Relaxed structures: amorphous Sn71Zr15Zn14 oxide

A learned potential made each cell by melting and quenching, and DFT then relaxed it at 0 K.

A cell of the glass, with its volume free (O65Sn25Zn5Zr5), relaxed in r2SCAN+rVV10:
100
Lattice="10.7471 0 0 0 10.7471 0 0 0 10.7471" pbc="T T T"
O 3.377 1.428 0.048
O 7.065 7.206 0.246
O 10.499 5.428 0.413
O 4.356 7.374 0.542
O 1.814 8.49 0.456
O 1.628 3.375 0.648
Sn 3.684 3.419 0.605
Sn 2.532 10.465 0.553
Sn 8.838 6.437 0.743
O 9.863 10.482 0.656
O 6.823 1.161 0.965
Sn 5.856 8.664 0.954
O 4.466 10.158 1.065
Zr 8.097 3.011 1.188
O 2.288 5.902 1.343
O 10.051 8.038 1.274
O 4.88 4.704 1.834
Sn 0.608 4.563 1.935
O 1.355 0.476 2.007
O 7.275 9.498 2.13
Zn 0.966 7.647 2.242
O 9.408 4.009 2.333
O 8.86 1.318 2.44
Sn 3.989 6.46 2.395
O 3.547 2.621 2.551
O 8.155 6.483 2.699
Sn 10.218 10.59 2.663
O 6.937 3.426 2.836
O 5.562 7.614 2.812
Zr 7.099 0.638 3.242
O 2.744 7.84 3.176
O 0.396 6.086 3.33
Sn 2.039 1.695 3.609
Sn 5.005 3.645 3.648
O 1.285 3.622 3.664
Sn 7.22 8.21 3.787
Sn 8.111 4.869 3.898
O 0.489 9.106 3.9
O 5.46 1.679 3.984
O 3.06 10.628 3.96
O 3.617 5.254 4.06
O 8.788 9.652 4.076
O 0.142 1.073 4.235
O 6.096 9.921 4.447
Sn 1.689 5.472 4.671
Sn 2.37 8.903 4.807
O 7.896 1.395 4.991
O 6.292 4.587 4.992
O 9.405 4.113 5.123
Sn 4.543 0.4 5.212
O 7.649 6.815 5.158
O 3.156 2.103 5.344
Sn 9.725 2.208 5.63
Sn 10.121 9.489 5.666
O 1.976 7.162 5.803
O 5.074 7.247 6.326
O 3.733 9.48 6.299
O 1.266 9.835 6.339
O 0.988 4.872 6.416
Sn 6.513 5.87 6.62
O 9.441 0.267 6.69
O 0.598 2.134 6.725
O 9.729 7.868 6.741
Sn 2.205 3.194 6.832
O 3.741 4.534 6.789
O 5.471 0.6 6.917
Sn 7.465 0.729 6.95
Zn 3.414 6.414 6.999
O 7.203 9.379 7.116
O 8.369 2.564 7.21
O 8.445 5.791 7.587
Zr 5.261 8.941 7.713
Zr 10.732 6.163 7.826
Sn 2.227 9.519 8.099
O 6.304 4.537 8.155
Sn 8.264 7.997 8.201
Zn 4.498 3.801 8.524
O 6.389 7.299 8.459
O 3.478 7.781 8.504
O 10.221 4.324 8.62
O 0.856 8.103 8.595
O 2.637 2.907 8.715
Zr 8.293 3.846 8.717
O 6.977 1.146 8.921
O 4.016 10.245 8.904
O 1.595 5.69 9.003
O 9.07 9.658 9.137
O 9.503 7.124 9.538
Zn 1.048 3.762 9.589
O 1.292 10.476 9.639
O 4.091 5.129 10.02
O 6.401 9.75 10.044
Zn 6.006 5.797 10.061
Sn 5.237 0.797 10.187
O 8.934 2.284 10.222
O 5.308 2.856 10.206
Sn 2.767 6.744 10.201
Sn 10.651 8.897 10.237
Sn 8.219 0.321 10.328
O 7.748 4.679 10.691

A cell of the glass, with its volume free (O65Sn25Zn5Zr5), relaxed in r2SCAN+rVV10:
100
Lattice="10.8473 0 0 0 10.8473 0 0 0 10.8473" pbc="T T T"
Sn 4.683 2.567 0.054
O 9.095 3.087 0.248
O 6.498 3.764 0.324
O 8.599 5.671 0.373
Zr 3.858 7.83 0.641
Zn 2.181 0.322 0.741
O 0.392 1.037 0.728
O 9.485 9.14 0.782
Sn 6.473 10.311 0.904
O 8.21 0.496 1.146
O 5.933 1.413 1.187
Sn 8.385 7.448 1.154
O 4.738 9.521 1.242
Zn 5.859 5.348 1.401
O 0.957 3.721 1.495
Sn 7.728 2.425 1.663
Sn 2.707 4.478 1.826
O 4.041 5.952 1.886
O 4.171 3.142 1.976
Sn 9.976 10.823 2.009
O 7.189 8.936 2.261
O 3.034 0.597 2.447
O 2.904 8.048 2.443
O 7.095 6.434 2.494
O 0.739 9.647 2.584
O 9.697 6.907 2.682
O 9.333 1.801 2.85
O 7.338 3.757 3.207
Zn 4.133 1.887 3.38
Zr 2.785 9.76 3.355
O 10.04 4.424 3.847
O 2.424 4.801 3.786
Sn 8.401 5.569 3.757
Zn 3.347 6.606 3.782
Sn 10.569 8.328 3.775
O 9.334 9.917 3.871
Sn 6.462 8.233 4.01
O 5.993 1.537 4.065
O 0.833 1.242 4.19
O 4.694 9.539 4.218
O 5.352 6.63 4.378
O 1.255 7.215 4.364
Sn 10.193 2.53 4.495
Zn 0.768 5.301 4.589
O 8.245 7.403 4.92
Sn 6.821 3.094 5.162
O 3.565 1.448 5.326
O 2.096 9.763 5.313
O 6.945 9.77 5.258
Sn 5.336 0.145 5.477
O 7.584 4.982 5.594
O 8.625 2.33 5.756
O 3.293 7.034 5.824
O 4.99 4.074 5.895
O 10.564 8.519 5.866
Zr 1.448 0.725 6.012
Zr 8.85 9.678 6.019
O 0.546 2.892 6.129
O 10.532 5.695 6.287
Sn 4.939 6.06 6.289
Sn 1.609 7.931 6.333
O 10.358 0.289 6.502
O 5.923 1.865 6.584
Zr 8.505 6.321 7.038
O 6.301 7.343 6.983
Sn 3.923 2.667 7.062
O 7.9 0.148 7.34
O 2.547 4.081 7.523
O 4.983 10.579 7.514
Sn 0.347 4.263 7.623
O 8.557 8.37 7.61
O 2.646 1.147 7.716
Sn 9.396 1.403 7.91
O 1.842 9.307 7.924
O 1.552 6.697 8.009
O 9.314 4.741 8.225
O 4.479 5.89 8.293
Sn 6.415 1.047 8.4
O 7.209 5.746 8.623
O 0.018 2.45 8.726
O 7.845 2.477 8.746
O 5.048 2.534 8.861
Sn 3.408 10.333 8.856
Sn 5.911 7.287 9.018
Sn 2.759 5.328 9.156
O 9.9 0.011 9.265
O 4.401 8.61 9.39
O 10.155 7.709 9.537
Sn 1.177 8.094 9.509
Sn 8.866 9.267 9.513
O 0.884 4.579 9.594
Sn 8.071 4.362 9.82
O 6.819 10.558 9.788
O 7.364 8.192 10.305
O 3.612 0.89 10.362
O 2.31 6.756 10.548
O 3.372 4.082 10.617
O 2.26 9.456 10.552
Sn 0.214 2.899 10.733
O 5.382 6.647 10.827

A cell of the glass, with its volume free (O67Sn25Zn5Zr6), relaxed in r2SCAN+rVV10:
103
Lattice="10.8941 0 0 0 10.8941 0 0 0 10.8941" pbc="T T T"
O 4.071 8.97 0.072
Sn 6.507 0.972 0.257
O 10.401 1.562 0.438
O 0.227 5.03 0.597
O 6.907 2.846 0.826
O 4.103 5.949 0.822
Sn 8.604 8.711 0.753
Sn 2.133 5.549 1.04
O 4.784 0.581 1.265
Sn 9.818 3.325 1.255
O 7.652 10.529 1.261
Zr 6.205 6.447 1.525
O 2.317 10.337 1.494
Zr 1.153 1.12 1.872
Sn 3.528 8.74 2.03
O 8.128 7.124 2.122
O 2.035 7.409 2.102
O 8.611 4.557 2.237
O 9.572 9.308 2.355
O 5.176 7.797 2.465
O 8.652 1.995 2.644
O 0.352 2.925 2.564
O 4.994 3.022 2.861
Sn 6.992 3.274 2.907
O 2.427 4.935 2.969
O 6.273 5.205 3.144
O 0.079 0.143 3.248
Sn 4.454 1.167 3.158
O 2.513 1.68 3.324
Zr 8.453 10.878 3.305
O 4.094 10.011 3.469
O 6.474 0.637 3.589
Sn 9.038 6.032 3.571
O 10.811 6.957 3.584
Sn 0.165 9.031 3.67
Zn 4.35 4.674 3.82
Zn 10.104 2.665 4.143
Sn 1.896 6.451 4.187
O 7.294 9.151 4.216
O 1.823 8.466 4.595
O 9.537 4.426 4.825
Sn 5.572 10.023 4.824
O 3.836 6.441 4.862
O 7.088 3.127 4.957
O 9.145 1.155 5.076
O 9.742 9.576 5.126
O 4.362 0.912 5.244
O 3.598 3.562 5.344
O 8.362 6.666 5.321
Sn 2.507 1.887 5.435
O 1.648 0.115 5.658
O 0.52 2.41 5.775
O 1.179 5.563 5.868
Zn 7.655 4.845 6.013
Sn 8.151 8.572 5.991
Zn 10.737 4.173 6.342
O 4.487 9.171 6.326
O 6.903 10.566 6.343
Sn 10.693 0.418 6.423
Sn 7.679 1.775 6.399
Zn 2.371 9.363 6.359
O 5.76 5.124 6.504
Sn 4.682 6.88 6.633
O 6.539 7.643 6.873
Sn 4.681 3.477 7.038
O 5.863 1.828 7.245
O 2.755 7.63 7.368
O 0.436 9.639 7.361
O 8.116 3.493 7.506
O 9.051 0.687 7.579
O 3.016 2.255 7.597
O 3.516 5.076 7.806
Sn 1.712 5.914 7.759
O 8.748 8.435 7.929
Zr 5.307 10.758 7.872
O 0.005 6.813 8.25
O 0.585 4.294 8.398
O 0.377 1.468 8.522
O 3.429 10.139 8.639
O 4.931 7.053 8.861
Sn 7.021 7.675 8.867
Sn 10.58 8.736 8.947
O 6.39 9.605 8.92
O 5.321 3.677 8.967
O 8.122 5.814 8.969
Sn 1.815 2.712 9.155
Sn 3.082 8.246 9.353
Sn 9.603 1.017 9.538
Zr 7.311 3.84 9.526
O 7.716 1.634 9.644
O 5.064 0.906 9.714
Zr 10.039 5.662 9.736
Sn 4.347 5.212 9.84
O 2.36 6.396 9.813
O 1.364 9.001 9.981
O 9.494 10.004 10.136
O 9.252 3.802 10.277
O 2.763 3.983 10.461
Sn 3.465 0.024 10.637
O 9.821 7.488 10.556
O 2.114 1.455 10.744
O 6.276 5.24 10.692
O 6.997 7.854 10.859

A cell of the glass, with its volume free (O65Sn25Zn5Zr5), relaxed in r2SCAN+rVV10:
100
Lattice="10.8764 0 0 0 10.8764 0 0 0 10.8764" pbc="T T T"
Zn 9.694 0.31 0.134
O 8.315 6.782 0.099
O 3.077 6.936 0.2
Sn 4.988 3.746 0.266
O 6.199 5.391 0.337
O 3.714 10.048 0.628
Sn 9.702 8.102 0.761
O 6.98 3.112 0.871
O 1.371 4.242 0.917
Sn 1.709 9.598 0.965
O 3.734 2.396 1.114
Sn 8.068 5.03 1.143
Sn 10.589 2.908 1.321
O 5.966 0.294 1.512
O 5.476 7.843 1.488
O 10.595 9.887 1.556
O 4.032 4.841 1.727
O 8.215 9.131 1.8
O 9.171 1.281 1.925
O 10.337 6.711 2.01
Sn 4.042 0.644 2.1
Sn 3.712 6.809 2.053
Zn 7.214 1.639 2.253
O 2.129 0.072 2.467
O 9.351 3.998 2.481
O 2.141 8.289 2.542
Sn 6.392 9.333 2.54
O 1.041 2.377 2.66
Zr 2.618 3.706 2.795
O 7.497 5.743 2.916
Zr 9.35 10.445 3.176
O 2.068 5.699 3.323
O 4.686 10.009 3.441
Sn 0.544 7.15 3.601
O 3.672 1.927 3.693
O 6.578 2.907 3.712
O 7.375 10.814 3.787
O 4.249 7.28 3.925
Sn 8.082 4.225 4.06
O 9.946 8.644 4.112
Zr 1.422 1.258 4.414
O 4.122 4.431 4.35
O 7.027 8.414 4.482
Sn 3.195 9.06 4.458
O 10.305 0.65 4.576
O 1.744 3.281 4.815
Sn 5.029 2.805 5.035
O 10.333 6.203 5.03
O 1.892 7.63 5.13
Sn 3.201 5.984 5.189
O 2.25 10.567 5.204
Sn 8.624 7.413 5.265
O 8.82 2.995 5.477
O 7.718 5.538 5.628
Sn 6.4 10.132 5.591
O 5.356 0.992 5.909
O 4.596 9.149 5.937
O 0.779 1.662 6.544
O 7.976 0.073 6.557
Zr 9.676 1.208 6.552
O 1.848 5.387 6.613
O 3.65 2.846 6.742
O 4.496 6.177 6.695
Sn 1.711 3.401 6.843
O 6.111 3.437 6.801
Sn 8.192 4.145 7.072
Sn 0.157 6.477 7.148
O 9.3 7.595 7.129
O 6.826 8.806 7.197
O 10.152 4.647 7.335
Sn 5.021 7.924 7.481
O 1.161 8.124 7.623
Sn 4.97 1.789 7.837
O 10.011 10.597 7.957
O 8.894 2.428 8.069
Zn 5.348 4.898 8.153
O 6 0.167 8.43
Zr 7.918 10.07 8.555
O 1.454 3.303 8.83
O 5.864 6.681 8.797
O 3.818 8.772 8.767
O 7.451 4.518 8.866
Sn 0.321 9.233 8.944
O 3.586 0.982 9.074
Zn 10.53 4.079 9.191
O 0.561 5.875 9.23
O 5.72 2.638 9.537
O 3.874 4.542 9.616
Zn 1.774 1.542 9.652
Sn 4.641 10.233 9.746
Sn 7.756 2.682 9.801
O 9.324 9.191 9.919
O 8.086 0.736 10.012
O 1.432 10.498 10
O 6.468 9.189 10.054
Sn 2.142 5.365 10.278
Sn 6.353 7.273 10.586
O 0.094 1.737 10.674
O 9.308 3.867 10.733
O 0.687 8.152 10.743

A cell of the glass, with its volume free (O65Sn25Zn5Zr5), relaxed in r2SCAN+rVV10:
100
Lattice="10.774 0 0 0 10.774 0 0 0 10.774" pbc="T T T"
Zn 2.393 4.213 0.021
O 3.033 7.86 0.103
Zr 1.283 9.009 0.201
O 8.011 10.205 0.319
Sn 10.266 6.249 0.639
O 5.737 8.729 0.586
Zn 3.627 0.164 0.823
O 8.014 2.484 0.754
Sn 9.238 0.89 1.121
O 0.173 10.605 1.079
O 5.389 3.117 1.245
O 1.11 5.142 1.189
O 3.684 5.193 1.206
Zr 4.553 7.033 1.38
O 2.676 1.804 1.627
O 0.334 7.861 1.653
O 8.98 5.27 1.83
Zr 7.353 4.228 1.973
Sn 6.886 9.616 1.996
O 2.404 9.808 2.087
O 10.518 2.006 2.298
O 6.207 5.972 2.34
O 5.172 0.222 2.531
O 7.975 0.407 2.737
Sn 4.324 2.159 2.735
O 2.928 7.209 2.682
Sn 1.278 0.703 2.758
Zr 2.365 5.279 2.801
O 8.049 8.252 2.987
O 5.447 8.546 3.178
O 8.309 3.071 3.419
Sn 1.418 8.43 3.408
O 3.595 3.853 3.625
O 5.955 2.862 3.684
O 0.73 4.533 3.74
O 0.279 10.052 3.851
Sn 10.195 3.081 3.995
Sn 6.733 7.073 4.083
O 3.259 0.974 4.184
O 0.039 7.273 4.342
Sn 4.489 10.082 4.346
Zr 7.456 1.443 4.463
O 1.018 1.93 4.5
Zn 9.347 8.631 4.504
O 4.881 6.342 4.66
Sn 5.193 4.354 4.845
O 2.874 8.923 4.813
O 7.076 5.117 4.898
O 2.411 6.095 5.016
O 5.716 0.66 5.3
O 9.63 4.575 5.334
O 8.167 10.326 5.335
O 9.298 1.784 5.409
Sn 0.541 5.661 5.448
O 7.834 7.708 5.675
O 5.252 8.814 5.863
Sn 2.269 2.07 6.007
Sn 3.678 7.404 5.951
O 6.829 2.795 6.216
O 4.147 3.317 6.2
O 10.631 9.067 6.316
Sn 9.852 0.141 6.477
O 1.462 3.915 6.613
Sn 8.119 4.306 6.564
Sn 7.08 9.254 6.774
O 3.414 0.956 7.123
Sn 5.304 1.681 7.145
O 0.689 1.095 7.274
O 10.734 6.149 7.346
O 4.431 6.207 7.413
O 2.265 7.706 7.467
O 9.555 3.505 7.836
O 7.344 5.514 7.842
Zn 3.834 4.397 7.88
Sn 0.387 8.079 7.942
O 8.674 10.078 7.881
O 6.115 10.755 7.873
Sn 0.618 4.432 8.394
O 4.174 8.912 8.619
O 4.733 2.914 8.745
O 6.957 8.325 8.691
O 7.306 2.213 8.894
Sn 3.524 7.104 9.048
O 2.467 5.276 9.068
O 0.153 9.718 9.242
Sn 0.971 0.987 9.291
O 1.582 2.911 9.44
Sn 7.098 6.393 9.554
Zn 8.838 9.189 9.644
Sn 5.648 9.702 9.553
Sn 8.795 3.247 9.72
O 0.582 7.331 9.836
O 9.962 1.578 10.04
O 10.14 4.753 9.979
O 5.187 6.443 10.149
O 2.364 10.675 10.146
Sn 5.948 2.485 10.274
O 8.706 7.277 10.408
O 7.249 4.556 10.502
O 5.231 0.605 10.557

A cell of the glass, with its volume free (O65Sn25Zn5Zr5), relaxed in r2SCAN+rVV10:
100
Lattice="10.8835 0 0 0 10.8835 0 0 0 10.8835" pbc="T T T"
O 2.044 0.121 0.139
O 5.96 4.556 0.149
O 9.734 10.083 0.074
O 7.801 2.064 0.208
O 0.438 7.872 0.305
O 10.464 1.677 0.369
O 2.099 2.936 0.748
O 5.608 7.783 0.789
O 9.847 4.089 0.86
Sn 3.392 1.266 1.042
Zn 0.37 10.858 1.03
O 5.25 2.018 1.067
O 2.68 6.754 1.142
Sn 6.508 0.3 1.161
Sn 3.834 8.542 1.298
O 7.708 6.438 1.385
O 4.59 10.444 1.44
Sn 9.097 2.426 1.734
Zr 2.054 4.765 1.748
Zn 9.287 5.576 2.045
O 7.303 9.403 1.998
Zr 5.825 3.867 2.083
O 0.332 5.738 2.3
Sn 0.894 7.613 2.368
O 8.023 0.833 2.497
O 3.843 4.305 2.468
O 2.249 9.072 2.572
O 7.741 3.645 2.679
Sn 6.554 7.502 2.658
O 10.709 0.147 2.913
O 2.555 1.301 2.876
O 4.631 7.913 3.051
O 9.996 8.201 3.106
Sn 8.876 9.944 3.169
O 6.01 5.6 3.521
O 9.92 2.713 3.602
O 5.371 2.551 3.691
O 1.558 3.619 3.659
Sn 3.469 2.805 4.001
O 2.088 6.73 3.968
Sn 0.672 1.639 4.074
O 8.987 5.605 4.073
O 7.512 8.173 4.228
Sn 3.275 8.302 4.453
Zr 8.441 3.781 4.694
O 4.244 10.046 4.658
Sn 9.147 7.386 5.025
Zn 1.524 5.18 5.099
O 9.272 9.742 5.13
O 2.342 1.632 5.348
Sn 5.233 5.351 5.351
O 3.558 4.249 5.452
O 8.073 1.71 5.606
O 6.62 3.881 5.683
O 0.085 6.963 5.779
O 4.407 7.204 5.772
O 1.971 9.213 5.873
O 10.665 1.325 5.967
Sn 3.359 10.821 6.168
O 9.306 4.268 6.528
O 4.479 1.677 6.583
Sn 6.418 2.045 6.64
O 1.183 3.896 6.593
Sn 9.023 0.104 6.654
O 8.2 6.884 6.697
O 6.908 0.055 7.243
Sn 0.778 8.196 7.161
O 5.247 5.48 7.335
Sn 2.655 2.713 7.361
Sn 10.447 2.855 7.385
O 2.31 0.653 7.714
O 9.792 9.356 7.707
O 4.141 9.552 7.691
Zr 4.479 7.334 7.904
O 2.429 7.069 8.038
Sn 9.053 5.838 8.111
O 9.21 1.405 8.222
O 6.451 2.728 8.507
O 10.803 6.916 8.611
O 1.009 2.463 8.758
Sn 5.875 10.199 8.79
O 3.557 3.472 8.894
O 6.096 8.21 8.867
O 1.1 9.202 8.921
O 9.8 4.064 9.042
O 7.358 5.156 9.033
Sn 5.301 4.325 9.054
Sn 2.734 10.315 9.268
O 4.659 6.197 9.604
O 4.438 0.388 9.719
Zn 7.967 3.381 9.714
O 8.552 7.275 9.706
Sn 10.02 8.61 9.712
Zn 8.925 0.718 10.028
Sn 1.879 6.973 10.026
O 3.29 8.548 10.208
O 7.151 10.544 10.252
Sn 0.408 3.375 10.425
Zr 6.703 6.692 10.41
O 1.461 5.099 10.539
